Relaxed surfaces of Na2SnO2 (P-1)

Miller indices refer to the conventional cell with roughly a = 6.5 Å, b = 6.8 Å, c = 8.7 Å, alpha = 75.0°, beta = 69.0°, gamma = 60.3°. A slab's termination, or an adsorbate's site, needn't be the most stable one. Unless it was free, the lattice is the bulk crystal's, which may come from another functional.

A (011) slab (24 Na, 24 O and 12 Sn atoms), relaxed in r2SCAN+rVV10:
60
Lattice="6.596 0 0 0.1659 9.5152 0 0 0 27.9079" pbc="T T F"
Na 1.061 8.618 7.409
Na 4.371 8.874 7.456
Sn 4.192 5.691 7.6
Na 1.006 5.585 7.738
O 2.773 7.095 7.673
O 6.007 0.854 7.822
Na 4.262 2.357 7.792
O 5.812 6.995 7.812
O 2.435 0.971 7.879
Sn 0.817 2.268 7.864
O 4.335 5.568 9.722
Sn 5.847 7.011 9.942
Sn 2.622 0.839 9.999
O 1.054 2.239 10.01
Na 2.567 7.078 10.009
O 0.745 5.679 10.149
Na 5.839 0.788 10.241
O 4.047 2.238 10.151
Na 5.807 3.869 10.396
Na 2.573 4.08 10.377
Na 4.209 2.321 12.484
Na 0.972 2.525 12.459
Na 0.945 5.602 12.613
O 6.01 0.705 12.665
O 2.73 4.152 12.763
Na 4.366 8.817 12.838
Sn 1.053 8.856 12.796
O 5.726 4.198 12.853
Sn 4.134 5.558 12.928
O 2.424 0.761 12.992
O 1.105 8.874 14.916
Sn 5.992 4.077 14.979
Sn 2.477 0.779 15.112
Na 5.76 0.818 15.07
O 4.4 5.437 15.055
O 0.8 5.483 15.145
O 4.115 8.93 15.243
Na 2.585 4.033 15.295
Na 2.558 7.109 15.449
Na 5.917 7.314 15.424
Na 0.957 5.555 17.531
Na 4.319 5.766 17.512
Na 4.287 8.847 17.667
O 2.785 3.956 17.759
O 6.078 7.397 17.757
Na 0.962 2.557 17.899
O 2.476 7.396 17.898
Sn 0.908 8.796 17.909
Sn 4.279 2.624 17.965
O 5.79 4.067 18.186
Sn 2.713 7.367 20.044
O 1.095 8.664 20.029
O 4.313 2.64 20.096
Na 5.864 7.278 20.116
O 4.118 8.781 20.085
O 0.757 2.54 20.235
Na 2.523 4.05 20.17
Sn 5.934 3.944 20.308
Na 5.755 0.761 20.452
Na 2.469 1.017 20.499

A (010) slab (16 Na, 16 O and 8 Sn atoms), relaxed in r2SCAN+rVV10:
40
Lattice="6.596 0 0 -3.2094 8.0754 0 0 0 26.0629" pbc="T T F"
Sn -0.634 6.58 7.611
Na 2.692 6.367 7.781
Sn 4.224 3.54 8.563
O 0.885 7.406 8.568
O -2.117 7.496 8.568
Na 1.009 3.387 8.682
O 2.764 4.651 9.406
O -0.766 4.551 9.514
Na 5.865 0.527 9.595
Na 2.609 0.662 9.811
O 4.373 2.264 10.24
Na 1.025 6.043 10.372
Na -2.23 6.211 10.476
O 0.77 2.112 10.633
Sn -0.726 3.279 11.276
Na 2.6 3.277 11.349
O -0.47 7.306 11.717
O 2.52 7.297 11.79
Na 0.949 0.464 12.47
Sn 4.148 0.247 12.687
Sn 2.768 5.884 13.376
Na -0.628 5.668 13.593
O -2.419 6.901 14.346
O 1.187 6.91 14.273
Na 4.317 2.854 14.714
Sn 1.046 2.853 14.787
O -0.449 4.019 15.43
Na -0.659 7.996 15.587
Na 5.891 0.089 15.691
O 2.543 3.868 15.823
Na 4.307 5.47 16.252
O 1.087 1.58 16.549
Na 1.051 5.604 16.468
O 4.152 1.48 16.657
Na -0.688 2.744 17.381
Sn 2.692 2.591 17.5
O -0.772 6.711 17.495
O 2.822 6.801 17.495
Na 1.015 7.84 18.282
Sn -2.255 7.627 18.451
